Relaxed structures: P63/mmc Nd(0001) on I41/a CaZnF4(112)

4 cells of Nd(0001) on 1 of CaZnF4(112), with [1-100] along [11-1]; the film is strained by +3.2% and +0.4% in the plane and −2.4% along its normal. The learned potential PET-MAD placed the film on the substrate, for up to three pairs of terminations. DFT then relaxed up to 6 Å on each side of the interface, with the rest of the substrate held and the rest of the film rigid, and the same atoms of each slab alone.

The interface (Ca12F48Nd16Zn12), relaxed in r2SCAN+rVV10:
88
Lattice="6.5987 0 0 0 7.4097 0 0 0 43.2" pbc="T T F"
F 4.355 2.463 7.447
F 4.391 5.483 7.9
F 0.602 4.019 8.206
F 0.541 7.206 8.219
Ca 6.094 1.92 8.624
Ca 3.011 3.796 8.564
Zn 6.122 5.577 8.636
F 1.878 1.848 8.921
Zn 2.54 0.089 9.111
F 4.433 0.435 9.465
F 2.299 5.695 9.616
F 4.916 3.531 9.868
F 6.228 5.888 10.575
F 6.477 1.526 10.882
F 2.41 3.479 11.058
F 2.487 0.287 11.321
Ca 4.901 0.019 11.706
Zn 1.511 1.948 11.765
Zn 4.795 3.728 11.767
Ca 1.563 5.532 11.775
F 3.909 5.397 12.136
F 0.015 3.922 12.508
F 4.279 2.055 12.574
F 0.27 7.131 12.917
F 1.666 2.131 13.668
F 1.917 5.279 14.038
F 4.328 7.186 14.035
F 4.64 3.929 14.495
Zn 0.358 0 14.826
Ca 3.658 1.852 14.826
Ca 0.358 3.705 14.826
Zn 3.658 5.557 14.826
F 5.975 1.629 15.156
F 2.099 0.278 15.613
F 6.287 5.781 15.616
F 2.35 3.426 15.983
F 3.746 5.835 16.734
F 3.997 1.574 17.104
F 6.408 3.481 17.101
F 0.122 0.224 17.561
Ca 2.438 0 17.891
Zn 5.738 1.852 17.891
Zn 2.438 3.705 17.891
Ca 5.738 5.557 17.891
F 1.456 5.333 18.222
F 1.769 2.076 18.682
F 4.179 3.983 18.678
F 4.43 7.131 19.049
F 5.826 2.131 19.8
F 6.051 5.268 20.156
F 1.9 7.185 20.168
F 2.235 3.923 20.647
Zn 1.221 5.524 20.839
Zn 4.408 0.049 20.914
Ca 1.237 1.829 21.027
Ca 4.549 3.719 21.001
F 3.537 1.706 21.239
F 6.112 0.325 21.754
F 3.81 5.884 21.854
F 6.524 3.293 22.142
F 1.101 5.743 22.744
F 1.677 1.183 23.213
F 4.34 3.738 23.369
Ca 6.568 7.312 23.892
Ca 2.955 5.402 23.99
Zn 6.188 3.447 24.067
F 1.498 3.747 24.529
F 4.844 6.247 24.802
F 5.955 1.711 24.976
Zn 2.76 1.873 24.96
F 1.321 6.313 25.417
F 5.975 4.129 25.962
Nd 4.833 2.227 27.243
Nd 1.533 4.093 27.204
Nd 4.911 5.904 27.259
Nd 1.623 0.305 27.421
Nd 0.495 2.244 30.143
Nd 3.784 4.031 30.182
Nd 0.516 5.898 30.171
Nd 3.791 0.337 30.264
Nd 5.954 0.366 33.227
Nd 2.655 2.218 33.227
Nd 5.954 4.071 33.227
Nd 2.655 5.923 33.227
Nd 3.745 0.357 35.989
Nd 0.446 2.209 35.989
Nd 3.745 4.062 35.989
Nd 0.446 5.914 35.989

The strained slab of P63/mmc Nd(0001) alone (Nd16), relaxed in r2SCAN+rVV10:
16
Lattice="6.5987 0 0 0 7.4097 0 0 0 21.6" pbc="T T F"
Nd 1.846 1.787 6.408
Nd 5.163 3.641 6.406
Nd 1.846 5.498 6.407
Nd 5.16 7.349 6.404
Nd 6.223 1.791 9.22
Nd 2.918 3.645 9.21
Nd 6.224 5.499 9.22
Nd 2.921 7.351 9.213
Nd 1.763 1.817 12.313
Nd 5.062 3.67 12.313
Nd 1.763 5.522 12.313
Nd 5.062 7.375 12.313
Nd 6.153 1.809 15.076
Nd 2.854 3.661 15.076
Nd 6.153 5.513 15.076
Nd 2.854 7.366 15.076
